Relaxed point defects in ZnGaGeN3 (Cc)

Each is one defect in a periodic cell, named by the atoms that it adds and removes. Nearby atoms may have rearranged, and its site needn't be the most stable one. Unless it was free, the lattice is the bulk crystal's, which may come from another functional.

One interstitial N atom (Ga12Ge12N37Zn12, charge +1, atomic moments summing to 1.5 μB), loosely relaxed in r2SCAN:
73
Lattice="-9.5595 0 -0.0206 -4.7797 -8.2923 -0.0103 -0.0138 0 10.335" pbc="T T T"
Zn -4.762 -6.423 0.008
Zn -9.546 -3.654 -0.006
Ga -3.192 -3.655 -0.002
Ga -7.949 -0.898 -0.01
N -4.789 -0.374 1.528
N -11.243 -6.328 1.833
N -7.814 -6.401 1.913
N -3.063 -3.703 1.94
N -6.459 -3.645 1.864
N -7.832 -0.913 1.941
N -1.672 -0.832 1.877
N -4.803 -6.569 2.015
N -9.587 -3.782 2.011
N -4.798 -1.406 2.283
Ge -11.139 -4.601 2.55
Ga -12.742 -7.373 2.576
Ge -6.36 -7.365 2.563
Zn -9.543 -7.051 2.646
Ga -7.974 -4.616 2.589
Zn -4.774 -4.645 2.582
Zn -9.557 -1.852 2.573
Ge -6.538 -1.985 2.664
Ga -2.997 -1.97 2.688
N -6.443 -7.458 4.449
N -11.22 -4.693 4.439
N -12.636 -7.387 4.508
N -7.863 -4.624 4.525
N -6.484 -1.954 4.517
N -9.599 -7.269 4.591
N -4.817 -4.505 4.593
N -3.046 -1.869 4.583
N -9.593 -1.737 4.582
Ge -11.161 -6.446 5.133
Ga -7.959 -6.441 5.168
Zn -4.771 -6.429 5.176
Zn -9.554 -3.661 5.171
Ge -6.37 -3.723 5.173
Ga -3.195 -3.703 5.196
Ga -7.998 -0.9 5.196
Zn -4.769 -0.913 5.151
Ge -1.563 -0.911 5.176
N -11.244 -6.349 7.011
N -6.446 -3.612 7.05
N -7.84 -6.429 7.089
N -3.089 -3.688 7.119
N -7.875 -0.907 7.12
N -1.655 -0.827 7.055
N -4.813 -6.547 7.186
N -9.6 -3.782 7.176
N -4.818 -1.02 7.184
Zn -9.56 -7.341 7.645
Ga -12.758 -7.371 7.746
Ge -6.364 -7.361 7.729
Ge -11.15 -4.599 7.719
Ga -3.178 -1.862 7.72
Ge -6.385 -1.849 7.697
Ga -7.986 -4.614 7.754
Zn -4.781 -4.631 7.774
Zn -9.562 -1.865 7.768
N -6.447 -7.441 9.621
N -9.593 -7.124 9.622
N -11.24 -4.656 9.608
N -6.435 -1.907 9.602
N -12.635 -7.37 9.684
N -7.858 -4.58 9.686
N -3.072 -1.842 9.67
N -4.821 -4.494 9.783
N -9.595 -1.723 9.778
Zn -4.755 -0.794 9.911
Ge -11.149 -6.418 10.267
Ga -7.97 -6.403 10.306
Ge -6.368 -3.667 10.296
Ge -1.595 -0.906 10.309

One interstitial N atom (Ga12Ge12N37Zn12, charge +3), loosely relaxed in r2SCAN:
73
Lattice="-9.5595 0 -0.0206 -4.7797 -8.2923 -0.0103 -0.0138 0 10.335" pbc="T T T"
N -4.405 -0.475 1.477
N -11.228 -6.368 1.833
N -7.826 -6.42 1.907
N -3.071 -3.696 1.919
N -6.447 -3.62 1.851
N -7.849 -0.876 1.899
N -1.638 -0.819 1.863
N -4.81 -6.545 1.996
N -9.59 -3.787 1.992
N -4.802 -1.317 2.163
Ge -11.134 -4.62 2.543
Ge -6.346 -7.353 2.566
Ga -12.769 -7.35 2.584
Ga -7.98 -4.623 2.584
Zn -4.776 -4.64 2.587
Zn -9.557 -1.863 2.561
Zn -9.538 -6.991 2.669
Ge -6.692 -2.012 2.67
Ga -2.803 -2.035 2.73
N -6.45 -7.442 4.444
N -11.224 -4.688 4.426
N -12.643 -7.372 4.503
N -7.862 -4.61 4.512
N -6.47 -1.932 4.484
N -9.603 -7.264 4.584
N -4.815 -4.497 4.578
N -3.066 -1.848 4.569
N -9.602 -1.729 4.56
Ge -11.17 -6.438 5.137
Ga -7.959 -6.427 5.174
Zn -4.778 -6.416 5.179
Zn -9.556 -3.655 5.168
Ge -6.363 -3.724 5.165
Ga -3.203 -3.707 5.194
Ga -8.013 -0.876 5.19
Zn -4.776 -0.888 5.184
Ge -1.559 -0.882 5.177
N -11.247 -6.353 7.014
N -6.455 -3.614 7.033
N -1.663 -0.824 7.047
N -7.864 -6.431 7.097
N -3.094 -3.689 7.11
N -7.886 -0.903 7.101
N -4.829 -6.541 7.177
N -9.604 -3.779 7.163
N -4.828 -1.02 7.213
Zn -9.577 -7.324 7.64
Ga -12.778 -7.367 7.728
Ge -6.373 -7.356 7.722
Ge -11.151 -4.597 7.704
Ga -7.996 -4.61 7.74
Zn -9.57 -1.867 7.742
Ge -6.415 -1.86 7.675
Ga -3.165 -1.873 7.698
Zn -4.787 -4.631 7.757
N -6.457 -7.444 9.613
N -11.236 -4.67 9.597
N -6.456 -1.911 9.589
N -12.651 -7.367 9.666
N -9.61 -7.177 9.68
N -7.867 -4.592 9.677
N -3.073 -1.842 9.667
Zn -4.777 -0.832 9.718
N -4.824 -4.494 9.771
N -9.604 -1.739 9.756
Ge -11.181 -6.421 10.26
Ga -7.961 -6.407 10.293
Zn -4.785 -6.421 10.322
Zn -9.563 -3.663 10.303
Ge -6.374 -3.674 10.268
Ga -3.207 -3.664 10.299
Ga -7.988 -0.893 10.275
Ge -1.585 -0.904 10.288

One interstitial N atom (Ga12Ge12N37Zn12, charge -1), loosely relaxed in r2SCAN:
73
Lattice="-9.5595 0 -0.0206 -4.7797 -8.2923 -0.0103 -0.0138 0 10.335" pbc="T T T"
Ga -7.952 -6.491 0.001
N -2.213 -0.98 1.528
N -11.21 -6.373 1.851
N -7.841 -6.434 1.948
N -3.149 -3.756 1.887
N -6.515 -3.585 1.857
N -7.901 -0.878 1.897
N -4.777 -6.416 1.979
N -9.64 -3.778 1.981
N -4.95 -1.029 1.981
Ga -12.786 -7.352 2.538
Ge -11.192 -4.605 2.512
Ga -3.405 -1.964 2.533
Ge -6.466 -1.828 2.543
Zn -9.532 -7.419 2.553
Ga -8.031 -4.616 2.565
Zn -4.832 -4.562 2.583
N -1.286 -0.645 2.592
Ge -6.289 -7.155 2.698
Zn -9.424 -1.931 2.678
N -11.263 -4.679 4.409
N -6.49 -1.902 4.439
N -12.667 -7.36 4.488
N -7.91 -4.582 4.507
N -3.153 -1.851 4.458
N -6.437 -7.262 4.585
N -9.612 -7.24 4.57
N -4.863 -4.457 4.587
N -9.565 -1.771 4.7
Ge -1.608 -0.865 4.881
Ge -11.173 -6.438 5.104
Ge -6.422 -3.657 5.13
Ga -3.225 -3.652 5.136
Zn -4.809 -0.881 5.127
Ga -8.025 -6.382 5.202
Zn -4.748 -6.356 5.222
Zn -9.6 -3.674 5.18
Ga -7.992 -0.876 5.186
N -1.733 -0.814 6.898
N -11.261 -6.363 7.003
N -6.509 -3.586 7.024
N -7.92 -6.415 7.123
N -3.124 -3.696 7.059
N -4.884 -1.008 7.129
N -7.891 -0.884 7.114
N -4.836 -6.529 7.201
N -9.641 -3.798 7.181
Ge -6.409 -7.382 7.644
Zn -9.638 -1.832 7.624
Ga -3.239 -1.841 7.615
Ga -12.788 -7.364 7.745
Zn -9.594 -7.393 7.741
Ge -11.197 -4.608 7.696
Zn -4.831 -4.602 7.736
Ge -6.415 -1.832 7.718
Ga -8.026 -4.609 7.774
N -6.469 -7.481 9.537
N -3.182 -1.908 9.524
N -11.274 -4.704 9.587
N -6.504 -1.928 9.604
N -12.667 -7.375 9.679
N -7.904 -4.638 9.705
N -4.886 -4.509 9.738
N -9.638 -1.752 9.669
N -9.618 -7.276 9.754
Ge -1.69 -0.993 10.157
Ge -11.168 -6.457 10.297
Zn -4.833 -6.441 10.303
Zn -9.602 -3.655 10.3
Ge -6.422 -3.685 10.298
Ga -3.256 -3.683 10.284
Ga -8.047 -0.911 10.3
Zn -4.795 -0.922 10.31

One interstitial N atom (Ga12Ge12N37Zn12, charge -3), loosely relaxed in r2SCAN:
73
Lattice="-9.5595 0 -0.0206 -4.7797 -8.2923 -0.0103 -0.0138 0 10.335" pbc="T T T"
Ga -8.001 -6.421 -0.001
Ga -3.17 -3.71 0.011
Zn -4.859 -0.889 0.045
Ge -11.227 -6.753 0.081
N -6.911 -0.18 1.034
N -6.456 -3.467 1.804
N -7.831 -6.369 1.932
N -11.192 -6.257 1.941
N -1.694 -0.812 1.865
N -4.796 -6.54 1.987
N -9.604 -3.758 1.979
N -3.08 -3.641 1.952
N -4.722 -0.982 2.074
Ge -6.46 -1.607 2.432
Ga -12.723 -7.501 2.487
Ge -6.354 -7.349 2.53
Zn -4.797 -4.581 2.53
Ga -7.954 -4.512 2.545
Zn -9.548 -7.339 2.563
Ge -11.146 -4.559 2.557
Ga -3.2 -1.844 2.632
Zn -9.762 -1.944 2.704
N -8.139 -1.07 2.946
N -6.465 -7.464 4.43
N -12.631 -7.283 4.544
N -11.208 -4.63 4.453
N -7.838 -4.575 4.488
N -4.791 -4.518 4.55
N -6.281 -1.932 4.489
N -9.577 -7.213 4.584
N -3.11 -1.85 4.566
N -9.746 -1.831 4.783
Ga -7.986 -0.951 4.897
Ge -11.145 -6.401 5.099
Ga -7.959 -6.394 5.137
Zn -4.779 -6.428 5.093
Ge -6.318 -3.652 5.089
Zn -4.769 -0.855 5.149
Zn -9.548 -3.711 5.226
Ga -3.196 -3.672 5.186
Ge -1.654 -0.917 5.212
N -11.217 -6.338 6.986
N -6.452 -3.631 6.982
N -7.891 -0.919 6.964
N -4.9 -6.524 7.093
N -7.89 -6.42 7.082
N -3.09 -3.68 7.133
N -1.738 -0.805 7.101
N -9.621 -3.81 7.23
N -4.819 -0.997 7.162
Ga -12.797 -7.356 7.527
Ge -6.396 -1.843 7.583
Zn -9.593 -7.37 7.739
Ge -6.409 -7.342 7.726
Ga -7.981 -4.606 7.745
Zn -4.796 -4.634 7.747
Zn -9.574 -1.848 7.656
Ge -11.172 -4.639 7.791
Ga -3.248 -1.853 7.794
N -12.779 -7.266 9.399
N -6.475 -1.973 9.429
N -6.483 -7.445 9.617
N -9.585 -7.26 9.72
N -11.248 -4.776 9.661
N -7.871 -4.613 9.677
N -3.11 -1.867 9.719
N -9.635 -1.752 9.723
N -4.838 -4.486 9.756
Ga -8.006 -0.835 10.048
Zn -4.79 -6.421 10.301
Zn -9.608 -3.699 10.304
Ge -6.391 -3.64 10.259
Ge -1.619 -0.923 10.311

One interstitial N atom (Ga12Ge12N37Zn12, charge +2, atomic moments summing to 0.7 μB), loosely relaxed in r2SCAN:
73
Lattice="-9.5595 0 -0.0206 -4.7797 -8.2923 -0.0103 -0.0138 0 10.335" pbc="T T T"
Zn -4.765 -6.426 -0.011
N -4.696 -0.375 1.553
N -11.236 -6.349 1.828
N -6.446 -3.637 1.85
N -7.818 -6.41 1.903
N -3.07 -3.712 1.92
N -7.848 -0.894 1.908
N -1.664 -0.828 1.863
N -4.808 -6.563 1.997
N -9.586 -3.783 1.993
N -4.788 -1.39 2.192
Ge -11.135 -4.607 2.535
Ga -12.756 -7.367 2.573
Ge -6.354 -7.365 2.558
Zn -4.774 -4.652 2.581
Ga -7.972 -4.614 2.577
Ge -6.611 -1.994 2.649
Zn -9.56 -1.854 2.559
Zn -9.536 -6.982 2.662
Ga -2.921 -2.004 2.69
N -6.447 -7.451 4.441
N -11.222 -4.688 4.422
N -12.637 -7.378 4.499
N -7.857 -4.613 4.51
N -6.466 -1.939 4.488
N -9.598 -7.264 4.583
N -4.813 -4.501 4.58
N -3.062 -1.857 4.566
N -9.596 -1.733 4.564
Ge -11.166 -6.438 5.13
Ga -7.954 -6.429 5.168
Zn -4.774 -6.424 5.17
Zn -9.554 -3.657 5.16
Ge -6.362 -3.719 5.164
Ga -3.196 -3.703 5.188
Ga -8.003 -0.888 5.182
Zn -4.769 -0.895 5.175
Ge -1.563 -0.901 5.167
N -11.246 -6.353 7.007
N -6.449 -3.61 7.037
N -1.661 -0.826 7.044
N -7.85 -6.428 7.088
N -3.09 -3.689 7.108
N -7.877 -0.905 7.101
N -4.819 -6.547 7.174
N -9.599 -3.781 7.159
N -4.819 -1.019 7.198
Zn -9.566 -7.331 7.636
Ga -12.767 -7.371 7.731
Ge -6.367 -7.36 7.719
Ge -11.148 -4.598 7.7
Ga -7.99 -4.61 7.74
Zn -9.565 -1.866 7.74
Ge -6.397 -1.852 7.683
Ga -3.169 -1.87 7.707
Zn -4.783 -4.634 7.753
N -6.452 -7.446 9.611
N -9.598 -7.154 9.647
N -11.234 -4.665 9.591
N -6.438 -1.906 9.595
N -12.639 -7.37 9.67
N -7.86 -4.586 9.674
N -3.078 -1.843 9.67
N -4.82 -4.498 9.767
N -9.6 -1.733 9.753
Zn -4.758 -0.8 9.817
Ge -11.164 -6.418 10.26
Ga -7.96 -6.405 10.294
Zn -9.559 -3.658 10.306
Ge -6.367 -3.673 10.275
Ga -3.204 -3.666 10.307
Ga -7.979 -0.898 10.292
Ge -1.589 -0.909 10.294

One interstitial N atom (Ga12Ge12N37Zn12, charge -2, atomic moments summing to 0.8 μB), loosely relaxed in r2SCAN:
73
Lattice="-9.5595 0 -0.0206 -4.7797 -8.2923 -0.0103 -0.0138 0 10.335" pbc="T T T"
Ge -11.219 -6.602 0.032
Ga -8.005 -6.426 -0.002
Ga -3.187 -3.685 0.006
Zn -4.851 -0.896 0.055
N -6.993 -0.312 1.158
N -6.466 -3.501 1.81
N -7.844 -6.39 1.93
N -11.212 -6.275 1.907
N -3.082 -3.648 1.945
N -1.697 -0.812 1.858
N -4.805 -6.536 1.99
N -9.607 -3.78 1.973
N -4.726 -1.009 2.075
Ga -12.737 -7.442 2.522
Ge -6.36 -7.352 2.533
Ge -11.153 -4.57 2.548
Zn -4.8 -4.583 2.536
Ga -7.963 -4.544 2.549
Ge -6.439 -1.679 2.463
Zn -9.558 -7.365 2.552
Ga -3.192 -1.85 2.628
Zn -9.79 -1.959 2.661
N -8.169 -1.063 2.871
N -6.454 -7.458 4.432
N -11.208 -4.637 4.443
N -12.626 -7.282 4.535
N -7.841 -4.584 4.49
N -6.32 -1.923 4.473
N -9.58 -7.22 4.574
N -4.795 -4.504 4.554
N -3.086 -1.848 4.56
N -9.696 -1.808 4.733
Ga -7.973 -0.916 4.942
Ge -11.134 -6.401 5.107
Ga -7.962 -6.404 5.139
Zn -4.778 -6.415 5.115
Ge -6.33 -3.655 5.092
Zn -4.762 -0.863 5.139
Zn -9.545 -3.7 5.204
Ga -3.193 -3.669 5.181
Ge -1.627 -0.911 5.197
N -11.213 -6.336 6.995
N -6.452 -3.62 6.983
N -7.88 -0.904 6.984
N -4.877 -6.525 7.118
N -7.887 -6.424 7.086
N -3.09 -3.674 7.126
N -1.717 -0.807 7.083
N -9.615 -3.798 7.21
N -4.814 -0.995 7.151
Ga -12.78 -7.351 7.572
Ge -6.384 -1.837 7.595
Zn -9.586 -7.376 7.746
Ge -6.4 -7.344 7.723
Ga -7.981 -4.604 7.737
Zn -4.796 -4.624 7.746
Zn -9.566 -1.844 7.663
Ge -11.168 -4.621 7.763
Ga -3.237 -1.845 7.777
N -6.466 -1.962 9.447
N -12.74 -7.284 9.463
N -6.484 -7.443 9.614
N -11.251 -4.744 9.643
N -9.619 -7.267 9.746
N -7.876 -4.615 9.671
N -3.115 -1.853 9.706
N -9.639 -1.748 9.718
N -4.839 -4.488 9.756
Ga -8.006 -0.859 10.066
Zn -4.794 -6.419 10.307
Zn -9.593 -3.684 10.302
Ge -6.394 -3.645 10.259
Ge -1.623 -0.918 10.305

One interstitial Zn atom (Ga12Ge12N36Zn13, charge +2), relaxed in r2SCAN:
73
Lattice="-9.5595 0 -0.0206 -4.7797 -8.2923 -0.0103 -0.0138 0 10.335" pbc="T T T"
Ge -11.132 -6.443 -0.015
Zn -4.727 -6.408 0.003
Zn -9.555 -3.652 0
Ga -3.183 -3.667 0.017
Ga -7.965 -0.9 0.004
Zn -3.884 -0.026 1.008
N -1.781 -0.808 1.843
N -7.888 -6.488 1.894
N -11.235 -6.369 1.875
N -6.459 -3.598 1.859
N -7.874 -0.91 1.935
N -4.822 -6.556 2.004
N -9.616 -3.792 1.999
N -3.092 -3.691 1.953
N -4.813 -1.015 2.303
Ga -12.777 -7.381 2.58
Ge -6.357 -7.358 2.577
Ge -11.162 -4.608 2.56
Ga -8.002 -4.618 2.563
Zn -4.791 -4.635 2.579
Zn -9.572 -1.873 2.558
Ge -6.409 -1.853 2.58
Ga -3.194 -1.949 2.723
Zn -9.726 -7.287 2.845
N -11.23 -4.699 4.448
N -6.459 -7.458 4.453
N -12.643 -7.376 4.512
N -7.873 -4.634 4.492
N -6.472 -1.939 4.472
N -4.819 -4.514 4.58
N -3.075 -1.878 4.627
N -9.612 -1.744 4.554
N -9.61 -7.265 4.757
Zn -9.561 -3.667 5.147
Ge -6.378 -3.71 5.104
Ga -8.004 -0.906 5.137
Ge -11.189 -6.433 5.185
Ga -7.957 -6.425 5.187
Zn -4.777 -6.428 5.172
Ga -3.203 -3.719 5.196
Zn -4.791 -0.931 5.182
Ge -1.577 -0.921 5.156
N -6.46 -3.639 6.99
N -1.659 -0.826 7.04
N -11.247 -6.366 7.068
N -7.848 -6.433 7.123
N -3.091 -3.718 7.125
N -7.91 -0.902 7.069
N -4.811 -6.546 7.18
N -9.615 -3.791 7.161
N -4.844 -1.051 7.279
Zn -9.556 -7.336 7.634
Ge -6.475 -1.898 7.63
Ge -6.351 -7.366 7.712
Ge -11.153 -4.611 7.736
Ga -7.992 -4.601 7.717
Zn -9.57 -1.874 7.729
Ga -3.138 -1.9 7.671
Ga -12.773 -7.384 7.75
Zn -4.795 -4.633 7.757
N -6.532 -1.946 9.545
Zn -4.855 -0.979 9.477
N -6.416 -7.437 9.605
N -11.217 -4.693 9.629
N -12.613 -7.382 9.686
N -7.862 -4.532 9.655
N -3.049 -1.847 9.663
N -9.579 -1.741 9.745
N -9.538 -7.249 9.781
N -4.818 -4.481 9.766
Ga -7.872 -6.295 10.231
Ge -6.359 -3.653 10.305
Ge -1.542 -0.917 10.28

One interstitial Ga atom (Ga13Ge12N36Zn12, charge +3), loosely relaxed in r2SCAN:
73
Lattice="-9.5595 0 -0.0206 -4.7797 -8.2923 -0.0103 -0.0138 0 10.335" pbc="T T T"
Ge -11.126 -6.45 0.019
Zn -4.716 -6.409 0.009
Zn -9.552 -3.659 0.009
Ga -3.176 -3.673 0.029
Ga -7.952 -0.899 0.01
Ga -3.813 -0.056 1.057
N -1.961 -0.731 1.776
N -7.916 -6.503 1.897
N -11.246 -6.371 1.901
N -6.466 -3.597 1.871
N -7.883 -0.907 1.944
N -4.834 -6.566 2.01
N -9.632 -3.797 2.005
N -3.101 -3.704 1.967
N -4.81 -1 2.288
Ga -12.789 -7.379 2.604
Ge -6.365 -7.339 2.602
Ge -11.173 -4.613 2.585
Ga -8.014 -4.615 2.574
Zn -4.803 -4.643 2.593
Zn -9.509 -1.92 2.596
Ge -6.42 -1.853 2.588
Ga -3.209 -1.994 2.769
Zn -9.76 -7.268 2.886
N -6.467 -7.456 4.468
N -12.648 -7.373 4.529
N -11.232 -4.695 4.471
N -7.877 -4.631 4.498
N -6.467 -1.932 4.474
N -4.82 -4.513 4.59
N -9.618 -1.737 4.558
N -3.084 -1.881 4.653
N -9.613 -7.266 4.787
Ge -6.377 -3.709 5.11
Ge -11.196 -6.43 5.205
Ga -7.96 -6.416 5.204
Zn -4.778 -6.424 5.189
Zn -9.566 -3.664 5.168
Ga -3.208 -3.727 5.228
Ga -8.004 -0.9 5.152
Zn -4.796 -0.932 5.204
Ge -1.582 -0.919 5.17
N -6.457 -3.639 6.996
N -11.24 -6.37 7.092
N -7.85 -6.43 7.143
N -7.91 -0.901 7.08
N -1.659 -0.826 7.052
N -4.804 -6.543 7.191
N -9.615 -3.789 7.176
N -3.089 -3.724 7.154
N -4.845 -1.056 7.297
Zn -9.549 -7.347 7.593
Ge -6.483 -1.905 7.64
Ge -6.345 -7.362 7.712
Ga -7.99 -4.593 7.723
Zn -9.567 -1.875 7.73
Ga -3.133 -1.905 7.679
Ga -12.769 -7.384 7.766
Ge -11.147 -4.616 7.756
Zn -4.797 -4.634 7.775
Zn -4.858 -0.971 9.437
N -6.406 -7.436 9.605
N -6.523 -1.944 9.558
N -12.597 -7.383 9.701
N -11.201 -4.705 9.65
N -7.856 -4.52 9.663
N -3.054 -1.834 9.689
N -4.811 -4.482 9.783
N -9.561 -1.751 9.756
N -9.5 -7.296 9.891
Ga -7.841 -6.274 10.223
Ge -6.348 -3.647 10.316
Ge -1.516 -0.917 10.251

One interstitial Ga atom (Ga13Ge12N36Zn12, charge +1), loosely relaxed in r2SCAN:
73
Lattice="-9.5595 0 -0.0206 -4.7797 -8.2923 -0.0103 -0.0138 0 10.335" pbc="T T T"
Zn -4.757 -6.414 0.005
Ga -3.199 -3.682 -0.007
Zn -9.583 -3.614 0
Ga -8.02 -0.901 0.003
Ge -1.695 -0.873 0.017
Ga -3.906 -0.143 0.96
N -11.231 -6.357 1.858
N -7.862 -6.449 1.941
N -3.08 -3.664 1.943
N -6.442 -3.571 1.865
N -7.835 -0.899 1.934
N -4.813 -6.541 2.013
N -9.588 -3.799 2.003
N -1.565 -0.888 1.993
N -4.796 -0.974 2.387
Ge -11.147 -4.595 2.539
Ga -12.765 -7.376 2.571
Ge -6.335 -7.383 2.583
Ga -7.972 -4.603 2.582
Zn -4.785 -4.619 2.565
Zn -9.497 -1.888 2.596
Ge -6.394 -1.837 2.603
Ga -3.118 -1.915 2.73
Zn -9.659 -7.21 2.813
N -11.222 -4.698 4.429
N -6.449 -7.451 4.462
N -12.637 -7.381 4.504
N -7.873 -4.62 4.515
N -6.474 -1.937 4.497
N -4.831 -4.506 4.565
N -3.058 -1.88 4.64
N -9.583 -1.76 4.596
N -9.603 -7.247 4.74
Ge -6.379 -3.706 5.124
Ge -11.186 -6.43 5.169
Ga -7.947 -6.419 5.189
Zn -4.769 -6.422 5.155
Zn -9.56 -3.669 5.177
Ga -3.202 -3.733 5.163
Ga -7.999 -0.901 5.166
Zn -4.782 -0.917 5.154
Ge -1.551 -0.917 5.151
N -11.257 -6.37 7.05
N -6.472 -3.646 7.01
N -1.66 -0.817 7.022
N -7.853 -6.432 7.119
N -3.103 -3.765 7.073
N -7.93 -0.903 7.094
N -4.81 -6.541 7.15
N -9.625 -3.783 7.188
N -4.856 -1.064 7.247
Zn -9.567 -7.333 7.619
Ge -6.491 -1.9 7.636
Ga -3.126 -1.939 7.588
Ge -6.348 -7.36 7.708
Ge -11.165 -4.618 7.736
Ga -8.008 -4.612 7.747
Ga -12.784 -7.378 7.752
Zn -4.8 -4.64 7.764
Zn -9.609 -1.857 7.796
Zn -4.807 -1.018 9.384
N -3.026 -1.975 9.507
N -6.549 -1.938 9.55
N -6.395 -7.399 9.579
N -11.239 -4.693 9.625
N -12.654 -7.379 9.685
N -9.619 -7.227 9.715
N -7.892 -4.555 9.687
N -4.846 -4.49 9.771
N -9.679 -1.689 9.796
Ge -11.182 -6.44 10.294
Ga -7.903 -6.352 10.255
Ge -6.385 -3.655 10.305

One interstitial Ga atom (Ga13Ge12N36Zn12, charge +2, atomic moments summing to 0.8 μB), loosely relaxed in r2SCAN:
73
Lattice="-9.5595 0 -0.0206 -4.7797 -8.2923 -0.0103 -0.0138 0 10.335" pbc="T T T"
Ge -11.166 -6.43 -0.007
Zn -4.74 -6.41 0.017
Ga -3.192 -3.677 0.021
Zn -9.562 -3.645 0.009
Ga -7.98 -0.902 0.013
Ga -3.919 -0.064 1.006
N -7.898 -6.502 1.922
N -11.244 -6.362 1.887
N -6.456 -3.586 1.874
N -7.859 -0.904 1.946
N -1.691 -0.852 1.913
N -4.828 -6.551 2.02
N -9.609 -3.8 2.009
N -3.094 -3.682 1.963
N -4.801 -0.979 2.361
Ga -12.781 -7.38 2.595
Ge -6.348 -7.376 2.596
Ge -11.162 -4.6 2.568
Ga -7.996 -4.614 2.581
Zn -4.794 -4.631 2.588
Zn -9.544 -1.883 2.582
Ge -6.41 -1.847 2.604
Ga -3.157 -1.947 2.749
Zn -9.719 -7.223 2.876
N -6.459 -7.46 4.47
N -12.645 -7.378 4.525
N -11.229 -4.698 4.456
N -7.873 -4.633 4.511
N -6.469 -1.937 4.493
N -4.825 -4.512 4.586
N -3.07 -1.88 4.649
N -9.6 -1.752 4.578
N -9.611 -7.255 4.785
Ge -6.378 -3.71 5.122
Ge -11.197 -6.428 5.2
Ga -7.951 -6.423 5.209
Zn -4.778 -6.426 5.182
Zn -9.562 -3.668 5.172
Ga -3.205 -3.727 5.199
Ga -8.003 -0.905 5.162
Zn -4.786 -0.926 5.185
Ge -1.564 -0.924 5.168
N -6.464 -3.642 7.008
N -1.653 -0.825 7.045
N -11.255 -6.368 7.082
N -7.849 -6.436 7.144
N -3.098 -3.738 7.119
N -7.914 -0.902 7.091
N -4.812 -6.544 7.182
N -9.618 -3.791 7.183
N -4.845 -1.057 7.282
Zn -9.564 -7.331 7.625
Ge -6.481 -1.902 7.645
Ga -3.124 -1.919 7.645
Ge -6.346 -7.369 7.723
Ge -11.158 -4.613 7.75
Ga -7.997 -4.603 7.739
Ga -12.78 -7.384 7.767
Zn -4.798 -4.637 7.775
Zn -9.577 -1.872 7.762
Zn -4.822 -0.983 9.414
N -6.401 -7.431 9.609
N -11.228 -4.688 9.641
N -6.525 -1.937 9.562
N -3.028 -1.907 9.611
N -12.635 -7.381 9.701
N -7.869 -4.542 9.679
N -9.587 -7.23 9.784
N -4.829 -4.487 9.783
N -9.608 -1.729 9.773
Ga -7.875 -6.318 10.236
Ge -6.365 -3.65 10.316
Ge -1.591 -0.91 10.314

One interstitial Ge atom (Ga12Ge13N36Zn12, charge +4), loosely relaxed in r2SCAN:
73
Lattice="-9.5595 0 -0.0206 -4.7797 -8.2923 -0.0103 -0.0138 0 10.335" pbc="T T T"
Ge -11.136 -6.453 0.017
Zn -9.552 -3.657 -0.01
Ga -3.17 -3.694 0.002
Ga -7.95 -0.904 -0.006
Ge -8.63 -8.178 1.163
N -2.121 -0.65 1.685
N -7.901 -6.477 1.858
N -11.264 -6.367 1.897
N -3.106 -3.704 1.942
N -6.464 -3.593 1.851
N -7.88 -0.901 1.93
N -4.838 -6.569 1.973
N -9.641 -3.803 1.984
N -4.816 -0.973 2.262
Ga -12.814 -7.378 2.597
Ge -6.357 -7.319 2.593
Ge -11.182 -4.605 2.578
Ga -8.022 -4.606 2.56
Zn -4.804 -4.644 2.573
Zn -9.403 -1.987 2.632
Ge -6.437 -1.859 2.575
Ga -3.205 -2.003 2.743
Zn -9.925 -7.282 2.989
N -6.47 -7.456 4.445
N -12.643 -7.372 4.517
N -11.227 -4.694 4.46
N -7.876 -4.626 4.479
N -6.457 -1.927 4.452
N -9.609 -1.732 4.55
N -4.82 -4.514 4.563
N -3.082 -1.882 4.619
N -9.619 -7.273 4.835
Ge -6.37 -3.707 5.094
Ge -1.581 -0.921 5.145
Ge -11.213 -6.416 5.223
Ga -7.955 -6.406 5.189
Zn -4.776 -6.418 5.175
Zn -9.567 -3.664 5.167
Ga -3.21 -3.73 5.207
Zn -4.788 -0.956 5.217
Ga -7.995 -0.895 5.156
N -6.449 -3.631 6.976
N -1.654 -0.831 7.02
N -11.234 -6.377 7.101
N -7.847 -6.426 7.134
N -3.083 -3.741 7.125
N -7.903 -0.905 7.078
N -4.796 -6.545 7.167
N -9.617 -3.783 7.165
N -4.831 -1.066 7.296
Zn -9.539 -7.38 7.493
Ge -6.471 -1.901 7.641
Ga -3.119 -1.925 7.647
Ge -6.334 -7.367 7.672
Ge -11.141 -4.618 7.745
Ga -7.986 -4.576 7.691
Zn -4.794 -4.635 7.749
Zn -9.565 -1.872 7.726
Ga -12.769 -7.388 7.757
Zn -4.792 -1.01 9.462
N -6.393 -7.444 9.561
N -11.184 -4.724 9.64
N -7.855 -4.495 9.634
N -6.497 -1.929 9.557
N -3.027 -1.888 9.63
N -12.586 -7.392 9.69
N -4.811 -4.493 9.761
N -9.567 -1.746 9.764
N -9.467 -7.332 9.98
Ga -7.787 -6.252 10.135
Ge -1.545 -0.925 10.201
Zn -4.725 -6.419 10.304
Ge -6.337 -3.642 10.292
